Relaxed structures from a DFT study of one Re atom on free-standing monolayer h-BN with a four-atom hole (one N and its three neighbours)

They can include metastable forms and reference structures, such as a clean host or a free molecule. Learned potentials proposed many of the starting structures, and made any amorphous part.

A slab (B33N35Re, net moment 3 μB), relaxed in r2SCAN+rVV10:
69
Lattice="14.9964 0 0 -7.4982 12.9873 0 0 0 14" pbc="T T F"
N 6.314 10.818 6.712
N 3.645 2.134 6.788
N 6.195 2.143 6.842
N 1.098 2.205 6.753
B 2.405 2.855 6.76
B 4.928 2.852 6.804
N 2.448 4.324 6.761
N 4.953 4.298 6.787
B 3.712 5.04 6.768
B 6.216 5.015 6.823
B 1.242 5.118 6.802
N 3.732 6.493 6.767
N 6.226 6.457 6.816
N 1.244 6.551 6.816
B 4.992 7.209 6.78
B 2.501 7.252 6.79
N 2.508 8.693 6.802
N 5.012 8.661 6.767
B 3.774 9.404 6.785
B 6.284 9.386 6.802
N 3.798 10.846 6.812
B 5.104 11.543 6.8
B 2.541 11.554 6.85
N 4.876 0.002 6.886
N 7.476 0.008 6.882
N 10.074 0.01 6.881
N 12.722 0.001 6.863
Re -0.085 0.514 6.876
B 3.547 0.689 6.85
B 6.175 0.703 6.869
B 8.77 0.706 6.886
B 11.387 0.707 6.9
N 8.749 2.146 6.895
N 11.295 2.146 6.941
B 7.471 2.854 6.868
B 10.012 2.858 6.929
B -0.023 3.054 6.852
N 7.474 4.294 6.87
N 9.997 4.3 6.95
N -0.021 4.453 6.851
B 8.733 5.014 6.925
B -1.28 5.118 6.92
N -1.275 6.549 6.93
B 7.479 7.172 6.894
B -0.015 7.263 6.879
N 7.483 8.602 6.916
N -0.013 8.701 6.89
B -1.279 9.409 6.94
B 1.252 9.412 6.85
N -1.289 10.85 6.929
N 1.258 10.854 6.863
B -2.574 11.55 6.946
B -0.018 11.557 6.891
N -5.274 12.961 6.907
N -1.163 2.223 6.962
B 12.533 2.869 6.961
N -2.492 4.329 6.962
B 11.242 5.038 6.97
N 8.732 6.453 6.955
N 11.234 6.484 6.993
B -2.531 7.246 6.978
B 9.975 7.189 7.007
N -2.533 8.686 6.992
B -3.797 9.39 7.038
N -3.824 10.832 7.019
N 9.971 8.63 7.066
B 8.701 9.335 7.079
B -5.128 11.536 7.057
N 8.731 10.733 7.288

A slab (B33N35Re, net moment 5 μB), relaxed in r2SCAN+rVV10:
69
Lattice="14.9964 0 0 -7.4982 12.9873 0 0 0 14" pbc="T T F"
N 2.47 0.08 6.707
N 4.988 0.032 6.764
N 7.505 0.007 6.769
B 6.255 0.74 6.78
B 8.774 0.716 6.772
B 11.319 0.676 6.765
B 3.724 0.771 6.8
N 11.323 2.111 6.795
N 6.289 2.185 6.821
N 8.796 2.162 6.793
B 7.543 2.897 6.832
B 10.06 2.864 6.813
N -1.287 10.834 6.804
N 1.201 10.811 6.826
N -3.796 10.875 6.813
B -0.035 11.548 6.794
B 2.443 11.525 6.814
B -2.535 11.575 6.785
B -5.053 11.657 6.801
N 5.037 12.857 6.757
N 2.527 12.967 6.766
N -1.093 1.961 6.919
N 3.803 2.201 6.918
B 12.623 2.749 6.86
B 5.043 2.913 6.901
N -2.442 4.244 6.897
N 7.539 4.347 6.886
N 10.04 4.315 6.856
B 11.298 5.018 6.882
B 6.286 5.078 6.945
B 8.787 5.065 6.886
N -3.747 6.492 6.895
N -1.256 6.467 6.94
N 8.761 6.526 6.916
B -2.504 7.215 6.901
B 9.997 7.264 6.901
N -0.033 8.647 6.901
N -5.048 8.741 6.893
N -2.533 8.672 6.87
B 3.703 9.342 6.947
B -3.781 9.432 6.856
B -1.281 9.387 6.856
B 1.213 9.365 6.894
B 8.688 9.53 6.916
N 3.65 10.765 6.873
N -6.364 11.039 6.872
B 4.863 11.462 6.87
Re 7.093 12.68 6.889
N 0.027 4.28 7.029
N 5.04 4.357 6.97
B -1.22 5.005 6.957
B 3.78 5.065 7.025
N 1.24 6.473 7.008
N 3.762 6.509 7.018
N 6.272 6.529 6.978
B -0.013 7.197 6.953
B 2.486 7.194 7
B 5.01 7.239 7
B 7.513 7.264 6.955
N 2.462 8.631 6.953
N 4.993 8.687 6.994
N 7.488 8.731 6.968
B 6.243 9.442 6.992
N 6.152 10.892 6.99
B 0.069 2.799 7.066
B 2.559 2.888 7.085
N 2.534 4.341 7.077
B 1.262 5.025 7.051
N 1.333 2.212 7.293

A slab (B33N35Re, net moment 3 μB), relaxed in r2SCAN+rVV10:
69
Lattice="14.9964 0 0 -7.4982 12.9873 0 0 0 14" pbc="T T F"
N 2.517 0.071 6.774
N 5.002 0.026 6.88
N 7.505 0.003 6.901
B 6.261 0.739 6.903
B 8.768 0.715 6.904
B 11.302 0.677 6.895
B 3.749 0.772 6.89
N 11.309 2.111 6.912
N 6.289 2.183 6.937
N 8.789 2.161 6.918
B 7.539 2.899 6.947
B 10.049 2.866 6.928
N -1.288 10.828 6.916
N 1.196 10.804 6.938
N -3.796 10.873 6.915
B -0.038 11.543 6.914
B 2.435 11.521 6.933
B -2.534 11.57 6.896
B -5.056 11.655 6.895
N 5.015 12.858 6.893
N 2.517 12.964 6.899
N -1.111 1.95 6.994
N 3.808 2.199 6.996
B 12.606 2.748 6.953
B 5.044 2.913 6.993
N 12.545 4.24 6.975
N 7.533 4.349 6.986
N 10.032 4.317 6.957
N 5.036 4.356 7.045
B -1.225 4.997 7.012
B 11.289 5.018 6.969
B 6.28 5.08 7.029
B 8.78 5.069 6.983
N -1.261 6.459 7.002
N 8.754 6.529 7.005
N 11.243 6.491 6.979
B -2.509 7.211 6.979
B -0.018 7.188 7.013
B 7.506 7.269 7.038
B 9.99 7.267 6.99
N -0.037 8.638 6.981
N 2.456 8.622 7.027
N -2.537 8.667 6.958
N 9.943 8.744 6.985
B 3.696 9.337 7.03
B -3.785 9.43 6.951
B -1.284 9.38 6.95
B 1.208 9.357 6.982
B 8.682 9.541 7.009
N 3.64 10.761 6.98
N -6.367 11.048 6.971
B 4.851 11.459 6.982
Re 7.052 12.726 6.983
B 0.066 2.784 7.083
B 2.546 2.867 7.103
N 0.02 4.266 7.057
N 2.525 4.323 7.104
B 1.255 5.011 7.079
B 3.771 5.056 7.077
N 1.234 6.461 7.052
N 3.755 6.501 7.072
N 6.266 6.531 7.053
B 2.479 7.185 7.055
B 5.003 7.237 7.067
N 4.987 8.686 7.068
N 7.482 8.738 7.052
B 6.237 9.448 7.071
N 6.144 10.9 7.074
N 1.321 2.158 7.226
